Relaxed crystal structures

Ti4Co7Ge6 (Im-3m), relaxed in r2SCAN:
{"group": "Im-3m", "cell": {"a": 7.591}, "sites": [["Ti", "8c", 0.25, 0.25, 0.25], ["Co", "2a", 0, 0, 0], ["Co", "12d", 0.25, 0, 0.5], ["Ge", "12e", 0.3137, 0, 0]]}

Ti2Co3Si2 (R3m), relaxed in r2SCAN:
{"group": "R3m", "cell": {"a": 3.96, "c": 19.39}, "sites": [["Ti", "3a", 0, 0, 0.998], ["Ti", "3a", 0, 0, 0.51], ["Co", "3a", 0, 0, 0.1266], ["Co", "3a", 0, 0, 0.3817], ["Co", "3a", 0, 0, 0.6315], ["Si", "3a", 0, 0, 0.2525], ["Si", "3a", 0, 0, 0.7573]]}

Ti4Co5Si4 (P-43m), relaxed in r2SCAN:
{"group": "P-43m", "cell": {"a": 5.573}, "sites": [["Co", "1a", 0, 0, 0], ["Co", "3c", 0, 0.5, 0.5], ["Co", "1b", 0.5, 0.5, 0.5], ["Ti", "4e", 0.2396, 0.2396, 0.2396], ["Si", "4e", 0.7498, 0.7498, 0.7498]]}

Ti4Co5Si2As2 (Cmm2), relaxed in r2SCAN:
{"group": "Cmm2", "cell": {"a": 7.954, "b": 7.874, "c": 5.603}, "sites": [["Co", "2a", 0, 0, 0.005], ["Co", "2b", 0, 0.5, 0.0008], ["Co", "2b", 0, 0.5, 0.4878], ["Co", "4c", 0.25, 0.25, 0.4999], ["Ti", "4d", 0.2391, 0, 0.2401], ["Ti", "4e", 0, 0.2414, 0.7605], ["Si", "4e", 0, 0.2487, 0.2489], ["As", "4d", 0.2468, 0, 0.7533]]}

Ti3Co4Si3 (P3m1), relaxed in r2SCAN:
{"group": "P3m1", "cell": {"a": 3.941, "c": 9.602}, "sites": [["Ti", "1a", 0, 0, 0.008], ["Co", "1a", 0, 0, 0.2461], ["Si", "1a", 0, 0, 0.4852], ["Co", "1a", 0, 0, 0.744], ["Ti", "1c", "2/3", "1/3", 0.3235], ["Co", "1c", "2/3", "1/3", 0.5854], ["Si", "1c", "2/3", "1/3", 0.834], ["Ti", "1b", "1/3", "2/3", 0.6442], ["Co", "1b", "1/3", "2/3", 0.8995], ["Si", "1b", "1/3", "2/3", 0.1647]]}

Ti3Co4GeSi2 (P3m1), relaxed in r2SCAN:
{"group": "P3m1", "cell": {"a": 3.948, "c": 9.714}, "sites": [["Ti", "1a", 0, 0, 0.008], ["Co", "1a", 0, 0, 0.2416], ["Ge", "1a", 0, 0, 0.4851], ["Co", "1a", 0, 0, 0.7487], ["Ti", "1c", "2/3", "1/3", 0.3207], ["Co", "1c", "2/3", "1/3", 0.5906], ["Si", "1c", "2/3", "1/3", 0.8358], ["Ti", "1b", "1/3", "2/3", 0.6488], ["Co", "1b", "1/3", "2/3", 0.9012], ["Si", "1b", "1/3", "2/3", 0.1633]]}

Ti3Co4SnSi2 (P3m1), relaxed in r2SCAN:
{"group": "P3m1", "cell": {"a": 3.978, "c": 10.08}, "sites": [["Ti", "1a", 0, 0, 0.008], ["Co", "1a", 0, 0, 0.233], ["Sn", "1a", 0, 0, 0.4861], ["Co", "1a", 0, 0, 0.7601], ["Ti", "1c", "2/3", "1/3", 0.305], ["Co", "1c", "2/3", "1/3", 0.6073], ["Si", "1c", "2/3", "1/3", 0.8424], ["Ti", "1b", "1/3", "2/3", 0.667], ["Co", "1b", "1/3", "2/3", 0.9079], ["Si", "1b", "1/3", "2/3", 0.158]]}

Ti3Co4Ge2Si (P3m1), relaxed in r2SCAN:
{"group": "P3m1", "cell": {"a": 3.982, "c": 9.719}, "sites": [["Ti", "1a", 0, 0, 0.008], ["Co", "1a", 0, 0, 0.2397], ["Ge", "1a", 0, 0, 0.4826], ["Co", "1a", 0, 0, 0.7431], ["Ti", "1c", "2/3", "1/3", 0.3186], ["Co", "1c", "2/3", "1/3", 0.585], ["Ge", "1c", "2/3", "1/3", 0.8374], ["Ti", "1b", "1/3", "2/3", 0.6454], ["Co", "1b", "1/3", "2/3", 0.903], ["Si", "1b", "1/3", "2/3", 0.1624]]}

TiCo (Pm-3m), relaxed in PBE:
{"group": "Pm-3m", "cell": {"a": 2.985}, "sites": [["Ti", "1a", 0, 0, 0], ["Co", "1b", 0.5, 0.5, 0.5]]}

Ti6Co8Ge3Si3 (P3m1), relaxed in r2SCAN:
{"group": "P3m1", "cell": {"a": 3.965, "c": 19.434}, "sites": [["Ti", "1a", 0, 0, 0.004], ["Co", "1a", 0, 0, 0.1202], ["Ge", "1a", 0, 0, 0.2418], ["Co", "1a", 0, 0, 0.3729], ["Ti", "1c", "2/3", "1/3", 0.1597], ["Co", "1c", "2/3", "1/3", 0.2942], ["Si", "1c", "2/3", "1/3", 0.4165], ["Ti", "1b", "1/3", "2/3", 0.3232], ["Co", "1b", "1/3", "2/3", 0.449], ["Si", "1b", "1/3", "2/3", 0.0813], ["Ti", "1a", 0, 0, 0.5023], ["Co", "1a", 0, 0, 0.6187], ["Ge", "1a", 0, 0, 0.7403], ["Co", "1a", 0, 0, 0.8712], ["Ti", "1c", "2/3", "1/3", 0.6582], ["Co", "1c", "2/3", "1/3", 0.7918], ["Ge", "1c", "2/3", "1/3", 0.9184], ["Ti", "1b", "1/3", "2/3", 0.8222], ["Co", "1b", "1/3", "2/3", 0.9515], ["Si", "1b", "1/3", "2/3", 0.5799]]}
